Relaxed structures: BaSrCdAs2

In BaSrCdAs2, one As atom in 12 (6-fold site) was replaced by Si, S or Te. All runs used one cell of 30 atoms, in which the atoms and the lattice relaxed.

BaSrCdAs2 (Cmc21), relaxed in SG4 (VASP):
{"group": "Cmc2_1", "cell": {"a": 4.505, "b": 17.38, "c": 7.525}, "sites": [["As", "4a", 0, 0.0596, 0.9629], ["As", "4a", 0, 0.3306, 0.9232], ["Ba", "4a", 0, 0.2971, 0.5007], ["Cd", "4a", 0, 0.0938, 0.3293], ["Sr", "4a", 0, 0.4691, 0.1708]]}

BaSrCdAs2 (Cmc21), relaxed in r2SCAN+SOC (our DFT code):
{"group": "Cmc2_1", "cell": {"a": 4.546, "b": 17.658, "c": 7.631}, "sites": [["As", "4a", 0, 0.168, 0.4227], ["As", "4a", 0, 0.4412, 0.4642], ["Ba", "4a", 0, 0.2026, 0.0001], ["Cd", "4a", 0, 0.4067, 0.829], ["Sr", "4a", 0, 0.031, 0.671]]}

Si substituting for As (6-fold site) in BaSrCdAs2 (Cmc21), 1 in 12, relaxed in r2SCAN (our DFT code):
30
Lattice="4.5596 -0.0067 -7.6229 -6.8399 8.8256 0.0074 6.8391 8.825 0.0076" pbc="T T T"
Ba 2.285 5.244 -7.606
Ba 6.844 5.221 -7.593
Ba 4.549 14.066 -7.584
As -0.002 7.775 -7.335
As 4.555 7.759 -7.346
As 9.125 7.761 -7.343
Si 6.839 11.757 -7.071
As 4.564 2.925 -7.013
As 2.275 11.748 -6.986
Cd -0.001 10.462 -6.307
Cd 4.63 10.525 -6.346
Cd 9.049 10.529 -6.348
Sr -2.302 8.311 -5.122
Sr 2.296 8.309 -5.125
Sr 6.844 8.306 -5.124
Ba -0.002 3.581 -3.796
Ba 4.554 3.579 -3.8
Ba 2.286 12.388 -3.729
As 2.281 1.037 -3.525
As 4.566 9.849 -3.528
As -0.009 9.856 -3.53
As -2.287 5.877 -3.228
As 2.281 5.884 -3.207
As 0.003 14.692 -3.216
Cd -0.017 7.171 -2.52
Cd 4.578 7.172 -2.513
Cd 2.277 16.007 -2.495
Sr 2.279 9.297 -1.33
Sr -2.277 9.362 -1.295
Sr 6.837 9.36 -1.301

Si substituting for As (6-fold site) in BaSrCdAs2 (Cmc21), 1 in 12, relaxed in PBEsol (our DFT code):
30
Lattice="4.5107 -0.0051 -7.5195 -6.7666 8.6803 0.0055 6.7657 8.6796 0.0057" pbc="T T T"
Ba 2.26 5.15 -7.512
Ba 6.769 5.131 -7.5
Ba 4.501 13.828 -7.493
As -0.002 7.635 -7.229
As 4.506 7.622 -7.238
As 9.026 7.624 -7.237
Si 6.766 11.583 -6.981
As 4.513 2.895 -6.918
As 2.252 11.574 -6.894
Cd 4.576 10.35 -6.26
Cd 8.955 10.353 -6.261
Cd -0.002 10.295 -6.223
Sr -2.275 8.173 -5.052
Sr 2.269 8.17 -5.054
Sr 6.77 8.166 -5.054
Ba -0.001 3.532 -3.763
Ba 4.505 3.527 -3.754
Ba 2.261 12.192 -3.69
As 2.256 1.033 -3.474
As -0.008 9.709 -3.475
As 4.517 9.702 -3.477
As -2.261 5.764 -3.186
As 2.256 5.77 -3.166
As 0.003 14.433 -3.176
Cd -0.015 7.051 -2.483
Cd 4.527 7.052 -2.479
Cd 2.253 15.74 -2.465
Sr -2.253 9.209 -1.278
Sr 2.256 9.151 -1.31
Sr 6.763 9.21 -1.286

Si substituting for As (6-fold site) in BaSrCdAs2 (Cmc21), 1 in 12, relaxed in SG4 (VASP):
30
Lattice="4.5186 -0.0044 -7.5155 -6.7788 8.679 0.0047 6.7775 8.6779 0.0049" pbc="T T T"
Ba 2.262 5.147 -7.506
Ba 6.781 5.13 -7.494
Ba 4.51 13.824 -7.489
As -0.003 7.631 -7.226
As 4.514 7.618 -7.232
As 9.042 7.62 -7.235
Si 6.777 11.584 -6.976
As 4.521 2.9 -6.915
As 2.255 11.578 -6.892
Cd 4.581 10.35 -6.259
Cd 8.974 10.354 -6.26
Cd -0.002 10.298 -6.223
Sr -2.279 8.174 -5.052
Sr 2.272 8.172 -5.053
Sr 6.783 8.168 -5.053
Ba -0.002 3.533 -3.761
Ba 4.513 3.528 -3.75
Ba 2.266 12.191 -3.686
As 2.26 1.037 -3.471
As -0.008 9.711 -3.472
As 4.524 9.704 -3.475
As -2.265 5.759 -3.185
As 2.26 5.766 -3.166
As 0.003 14.426 -3.178
Cd -0.015 7.046 -2.482
Cd 4.536 7.047 -2.482
Cd 2.256 15.732 -2.465
Sr 2.26 9.149 -1.31
Sr -2.257 9.205 -1.28
Sr 6.775 9.207 -1.288

Si substituting for As (6-fold site) in BaSrCdAs2 (Cmc21), 1 in 12, relaxed in r2SCAN+SOC (our DFT code):
30
Lattice="4.5556 -0.0066 -7.6247 -6.834 8.8281 0.0073 6.8333 8.8276 0.0076" pbc="T T T"
Ba 2.283 5.243 -7.608
Ba 6.838 5.224 -7.596
Ba 4.546 14.068 -7.588
As -0.002 7.779 -7.338
As 4.551 7.76 -7.348
As 9.117 7.763 -7.346
Si 6.833 11.765 -7.068
As 4.56 2.926 -7.014
As 2.273 11.752 -6.988
Cd -0.001 10.464 -6.308
Cd 4.627 10.525 -6.348
Cd 9.04 10.529 -6.349
Sr -2.3 8.311 -5.123
Sr 2.294 8.309 -5.125
Sr 6.838 8.307 -5.125
Ba -0.002 3.584 -3.798
Ba 4.55 3.58 -3.801
Ba 2.284 12.393 -3.733
As 2.279 1.036 -3.527
As -0.008 9.858 -3.532
As 4.561 9.851 -3.529
As -2.285 5.88 -3.227
As 2.279 5.885 -3.207
As 0.003 14.697 -3.217
Cd -0.015 7.173 -2.518
Cd 4.573 7.175 -2.512
Cd 2.275 16.013 -2.495
Sr 2.277 9.305 -1.327
Sr -2.274 9.365 -1.296
Sr 6.83 9.365 -1.302

Si substituting for As (6-fold site) in BaSrCdAs2 (Cmc21), 1 in 12, relaxed in HSE06 (VASP):
30
Lattice="4.555 -0.0097 -7.6504 -6.832 8.7978 0.0116 6.8315 8.7974 0.0107" pbc="T T T"
Ba 6.836 5.203 -7.639
Ba 4.544 14.016 -7.621
As 0 7.746 -7.361
As 4.549 7.727 -7.369
As 9.116 7.73 -7.369
Si 6.831 11.735 -7.06
As 4.561 2.923 -7.027
As 2.272 11.718 -6.996
Cd 4.613 10.477 -6.369
Cd 9.05 10.481 -6.371
Cd -0.001 10.423 -6.328
Sr -2.296 8.27 -5.131
Sr 2.292 8.265 -5.133
Sr 6.836 8.265 -5.135
Ba -0.001 3.577 -3.826
Ba 4.55 3.572 -3.833
Ba 2.284 12.353 -3.764
As 2.277 1.035 -3.54
As -0.007 9.826 -3.538
As 4.562 9.822 -3.535
As -2.284 5.847 -3.222
As 2.281 5.852 -3.202
As 0.004 14.634 -3.208
Cd -0.014 7.148 -2.525
Cd 4.572 7.149 -2.517
Cd 2.275 15.956 -2.5
Sr -2.273 9.344 -1.292
Sr 2.275 9.291 -1.319
Sr 6.831 9.343 -1.298
Ba -2.274 5.229 0.003

S substituting for As (6-fold site) in BaSrCdAs2 (Cmc21), 1 in 12, relaxed in r2SCAN (our DFT code):
30
Lattice="4.5631 0.0148 -7.6378 -6.8445 8.7857 -0.0168 6.8435 8.785 -0.0175" pbc="T T T"
As 0.002 7.731 -7.368
As 4.577 7.779 -7.366
As 9.11 7.772 -7.369
As 4.563 2.967 -7.06
As 2.28 11.756 -7.122
S 6.844 11.684 -6.993
Cd 0.002 10.444 -6.357
Cd 4.466 10.404 -6.32
Cd 9.221 10.394 -6.307
Sr -2.249 8.231 -5.126
Sr 2.257 8.238 -5.126
Sr 6.837 8.231 -5.122
Ba 2.274 12.391 -3.96
Ba 0 3.569 -3.877
Ba 4.567 3.57 -3.834
As 4.558 9.868 -3.555
As 2.27 1.054 -3.546
As 0.016 9.855 -3.544
As 2.275 5.838 -3.253
As -2.269 5.843 -3.22
As -0.009 14.639 -3.236
Cd 0.022 7.161 -2.516
Cd 4.539 7.159 -2.521
Cd 2.282 15.919 -2.545
Sr -2.288 9.31 -1.341
Sr 6.849 9.318 -1.332
Sr 2.282 9.415 -1.294
Ba 2.272 5.244 -0.051
Ba 0.014 14.008 -0.057
Ba -2.287 5.216 -0.024

S substituting for As (6-fold site) in BaSrCdAs2 (Cmc21), 1 in 12, relaxed in PBEsol (our DFT code):
30
Lattice="4.5107 0.0147 -7.5333 -6.7659 8.64 -0.0167 6.765 8.6394 -0.0175" pbc="T T T"
As 0.002 7.595 -7.262
As 4.524 7.634 -7.26
As 9.005 7.627 -7.262
As 4.511 2.938 -6.966
As 2.254 11.581 -7.029
S 6.765 11.494 -6.887
Cd 0.003 10.275 -6.271
Cd 4.424 10.241 -6.239
Cd 9.105 10.232 -6.227
Sr -2.227 8.096 -5.055
Sr 2.235 8.102 -5.056
Sr 6.758 8.095 -5.051
Ba 2.249 12.189 -3.911
Ba 0 3.513 -3.828
Ba 4.515 3.514 -3.789
As 2.244 1.049 -3.49
As 0.016 9.704 -3.493
As 4.505 9.715 -3.499
As -2.243 5.728 -3.178
As 2.25 5.722 -3.212
As -0.008 14.377 -3.194
Cd 0.022 7.04 -2.485
Cd 4.487 7.039 -2.487
Cd 2.255 15.657 -2.514
Sr -2.26 9.157 -1.322
Sr 6.769 9.165 -1.311
Sr 2.256 9.261 -1.275
Ba 2.246 5.153 -0.054
Ba 0.021 13.769 -0.056
Ba -2.268 5.123 -0.024

S substituting for As (6-fold site) in BaSrCdAs2 (Cmc21), 1 in 12, relaxed in SG4 (VASP):
30
Lattice="4.5274 0.0168 -7.5221 -6.7909 8.6266 -0.0191 6.7898 8.6258 -0.02" pbc="T T T"
As 0.002 7.583 -7.253
As 4.542 7.62 -7.251
As 9.038 7.611 -7.252
As 4.53 2.936 -6.957
As 2.261 11.565 -7.024
S 6.79 11.468 -6.865
Cd 0.003 10.27 -6.271
Cd 4.443 10.238 -6.239
Cd 9.135 10.229 -6.225
Sr -2.237 8.091 -5.052
Sr 2.245 8.098 -5.054
Sr 6.783 8.093 -5.049
Ba 2.256 12.173 -3.91
Ba -0.001 3.506 -3.809
Ba 4.532 3.509 -3.781
As 2.254 1.052 -3.484
As 0.016 9.694 -3.493
As 4.52 9.705 -3.497
As -2.252 5.718 -3.172
As 2.258 5.71 -3.213
As -0.009 14.353 -3.195
Cd 0.023 7.027 -2.491
Cd 4.501 7.025 -2.492
Cd 2.263 15.632 -2.524
Sr -2.267 9.136 -1.327
Sr 6.792 9.143 -1.314
Sr 2.264 9.242 -1.278
Ba 0.023 13.743 -0.051
Ba -2.278 5.111 -0.012
Ba 2.254 5.144 -0.048

S substituting for As (6-fold site) in BaSrCdAs2 (Cmc21), 1 in 12, relaxed in r2SCAN+SOC (our DFT code):
30
Lattice="4.5623 0.015 -7.6373 -6.8432 8.7834 -0.017 6.8422 8.7826 -0.0179" pbc="T T T"
As 0.002 7.729 -7.368
As 4.576 7.777 -7.366
As 9.108 7.77 -7.37
As 4.563 2.966 -7.059
As 2.279 11.753 -7.121
S 6.843 11.681 -6.993
Cd 0.002 10.441 -6.357
Cd 4.465 10.401 -6.319
Cd 9.219 10.391 -6.307
Sr -2.249 8.229 -5.126
Sr 2.257 8.236 -5.126
Sr 6.836 8.229 -5.123
Ba 2.273 12.388 -3.96
Ba 0 3.569 -3.878
Ba 4.566 3.569 -3.834
As 4.557 9.866 -3.555
As 2.27 1.053 -3.546
As 0.016 9.853 -3.544
As 2.275 5.837 -3.253
As -2.268 5.842 -3.22
As -0.009 14.635 -3.236
Cd 0.022 7.159 -2.515
Cd 4.538 7.158 -2.521
Cd 2.281 15.915 -2.545
Sr -2.287 9.308 -1.341
Sr 6.848 9.315 -1.332
Sr 2.282 9.413 -1.294
Ba 2.271 5.243 -0.052
Ba 0.014 14.003 -0.058
Ba -2.287 5.215 -0.025

S substituting for As (6-fold site) in BaSrCdAs2 (Cmc21), 1 in 12, relaxed in HSE06 (VASP):
30
Lattice="4.5609 0.014 -7.6776 -6.8403 8.7492 -0.0155 6.8396 8.7486 -0.0172" pbc="T T T"
As 0.003 7.7 -7.41
As 4.578 7.745 -7.41
As 9.101 7.738 -7.413
As 4.559 2.964 -7.078
As 2.282 11.716 -7.138
S 6.842 11.637 -7.008
Cd 0.002 10.398 -6.392
Cd 4.469 10.36 -6.354
Cd 9.21 10.35 -6.343
Sr -2.249 8.186 -5.144
Sr 2.257 8.192 -5.145
Sr 6.834 8.18 -5.143
Ba 2.272 12.344 -3.993
Ba 0 3.557 -3.913
Ba 4.566 3.559 -3.871
As 2.269 1.048 -3.569
As 0.016 9.812 -3.568
As 4.555 9.826 -3.577
As 2.274 5.802 -3.255
As -2.268 5.807 -3.22
As -0.007 14.566 -3.23
Cd 2.281 15.858 -2.559
Cd 0.022 7.131 -2.531
Cd 4.536 7.131 -2.536
Sr -2.284 9.288 -1.341
Sr 6.843 9.294 -1.333
Sr 2.28 9.388 -1.296
Ba 2.27 5.216 -0.071
Ba 0.011 13.952 -0.068
Ba -2.283 5.196 -0.041

Te substituting for As (6-fold site) in BaSrCdAs2 (Cmc21), 1 in 12, relaxed in r2SCAN (our DFT code):
30
Lattice="4.5916 0.0011 -7.6094 -6.8884 8.9234 -0.0019 6.8878 8.9229 -0.0011" pbc="T T T"
Ba 6.901 5.342 -7.567
As -0.003 7.868 -7.342
As 4.588 7.897 -7.313
As 9.188 7.895 -7.333
As 4.612 3.015 -7.103
Te 6.886 11.918 -7.054
As 2.275 11.936 -7.05
Cd 9.379 10.514 -6.272
Cd -0.01 10.606 -6.322
Cd 4.405 10.513 -6.249
Sr -2.247 8.333 -5.083
Sr 2.232 8.346 -5.093
Sr 6.899 8.414 -5.109
Ba 4.597 3.619 -3.834
Ba 2.283 12.525 -3.819
Ba 0.009 3.617 -3.624
As 2.311 1.064 -3.537
As -0.008 9.981 -3.528
As 4.586 9.984 -3.522
As 0.008 14.873 -3.266
As -2.301 5.913 -3.215
As 2.292 5.954 -3.181
Cd 4.615 7.243 -2.555
Cd -0.032 7.242 -2.498
Cd 2.304 16.156 -2.515
Sr 2.293 9.334 -1.377
Sr 6.906 9.433 -1.316
Sr -2.31 9.488 -1.317
Ba -2.208 5.431 -0.006
Ba -0.104 14.335 -0.048

Te substituting for As (6-fold site) in BaSrCdAs2 (Cmc21), 1 in 12, relaxed in PBEsol (our DFT code):
30
Lattice="4.539 -0.0014 -7.5022 -6.8092 8.776 0.0012 6.8087 8.7757 0.0018" pbc="T T T"
Ba 6.821 5.252 -7.461
As -0.002 7.721 -7.23
As 4.537 7.75 -7.201
As 9.082 7.747 -7.222
As 4.561 2.982 -7.006
As 2.247 11.756 -6.953
Te 6.808 11.73 -6.943
Cd 4.362 10.347 -6.164
Cd 9.264 10.347 -6.186
Cd -0.009 10.427 -6.234
Sr -2.224 8.195 -5.009
Sr 2.211 8.207 -5.017
Sr 6.818 8.277 -5.034
Ba 4.543 3.563 -3.783
Ba 2.257 12.321 -3.768
Ba 0.01 3.56 -3.577
As 2.285 1.054 -3.476
As -0.008 9.827 -3.468
As 4.532 9.831 -3.458
As -2.276 5.794 -3.171
As 0.008 14.607 -3.221
As 2.267 5.834 -3.135
Cd -0.031 7.119 -2.462
Cd 4.561 7.121 -2.512
Cd 2.277 15.887 -2.478
Sr 2.265 9.186 -1.349
Sr -2.283 9.329 -1.292
Sr 6.827 9.278 -1.292
Ba -2.186 5.336 -0.007
Ba -0.099 14.093 -0.048

Te substituting for As (6-fold site) in BaSrCdAs2 (Cmc21), 1 in 12, relaxed in SG4 (VASP):
30
Lattice="4.5594 -0.0089 -7.4821 -6.8401 8.7585 0.0099 6.8394 8.758 0.0107" pbc="T T T"
Ba 2.361 5.315 -7.471
Ba 6.852 5.241 -7.424
As -0.002 7.692 -7.205
As 4.556 7.724 -7.173
As 9.123 7.719 -7.196
As 4.585 2.971 -6.992
As 2.253 11.728 -6.929
Te 6.839 11.694 -6.906
Cd 4.382 10.33 -6.15
Cd 9.306 10.327 -6.174
Cd -0.01 10.401 -6.219
Sr -2.235 8.18 -4.992
Sr 2.222 8.196 -4.999
Sr 6.848 8.271 -5.018
Ba 4.562 3.556 -3.756
Ba 2.267 12.296 -3.736
As 2.297 1.052 -3.467
Ba 0.011 3.551 -3.539
As -0.009 9.806 -3.448
As 4.55 9.813 -3.438
As -2.286 5.777 -3.153
As 0.008 14.576 -3.198
As 2.276 5.82 -3.117
Cd -0.032 7.092 -2.45
Cd 4.582 7.094 -2.505
Cd 2.288 15.842 -2.462
Sr 2.276 9.158 -1.337
Sr 6.858 9.247 -1.283
Sr -2.294 9.3 -1.282
Ba -0.096 14.061 -0.026

Te substituting for As (6-fold site) in BaSrCdAs2 (Cmc21), 1 in 12, relaxed in r2SCAN+SOC (our DFT code):
30
Lattice="4.5908 0.0012 -7.6089 -6.8872 8.9211 -0.002 6.8865 8.9206 -0.0012" pbc="T T T"
Ba 6.9 5.34 -7.567
As -0.003 7.866 -7.342
As 4.588 7.895 -7.313
As 9.186 7.893 -7.333
As 4.611 3.014 -7.102
Te 6.885 11.916 -7.054
As 2.275 11.932 -7.049
Cd 9.378 10.511 -6.271
Cd -0.009 10.603 -6.322
Cd 4.404 10.51 -6.249
Sr -2.247 8.331 -5.082
Sr 2.232 8.344 -5.093
Sr 6.897 8.411 -5.109
Ba 4.596 3.619 -3.834
Ba 2.282 12.522 -3.82
Ba 0.009 3.617 -3.625
As 2.31 1.064 -3.537
As -0.008 9.979 -3.528
As 4.585 9.982 -3.522
As 0.008 14.87 -3.266
As -2.301 5.912 -3.215
As 2.292 5.953 -3.18
Cd 4.614 7.241 -2.554
Cd -0.032 7.24 -2.498
Cd 2.303 16.152 -2.514
Sr 2.292 9.332 -1.377
Sr 6.905 9.431 -1.316
Sr -2.31 9.485 -1.316
Ba -2.208 5.429 -0.006
Ba -0.104 14.331 -0.048

Te substituting for As (6-fold site) in BaSrCdAs2 (Cmc21), 1 in 12, relaxed in HSE06 (VASP):
30
Lattice="4.5959 0.0011 -7.6484 -6.894 8.8771 -0.0014 6.8931 8.8764 -0.0017" pbc="T T T"
Ba 6.907 5.31 -7.624
As -0.002 7.827 -7.385
As 4.594 7.857 -7.357
As 9.194 7.853 -7.378
As 4.617 3.006 -7.122
As 2.277 11.88 -7.067
Te 6.892 11.865 -7.058
Cd -0.009 10.545 -6.364
Cd 4.413 10.459 -6.287
Cd 9.383 10.458 -6.31
Sr -2.248 8.278 -5.105
Sr 2.233 8.294 -5.113
Sr 6.905 8.359 -5.133
Ba 4.601 3.606 -3.87
Ba 2.285 12.466 -3.856
As 2.315 1.055 -3.56
Ba 0.009 3.601 -3.649
As -0.008 9.927 -3.55
As 4.587 9.931 -3.545
As 0.008 14.789 -3.262
As -2.301 5.875 -3.211
As 2.293 5.916 -3.18
Cd 4.615 7.208 -2.575
Cd -0.031 7.209 -2.515
Cd 2.307 16.074 -2.532
Sr 2.295 9.302 -1.376
Sr -2.312 9.449 -1.319
Sr 6.911 9.39 -1.318
Ba -0.106 14.256 -0.065
Ba -2.209 5.4 -0.02
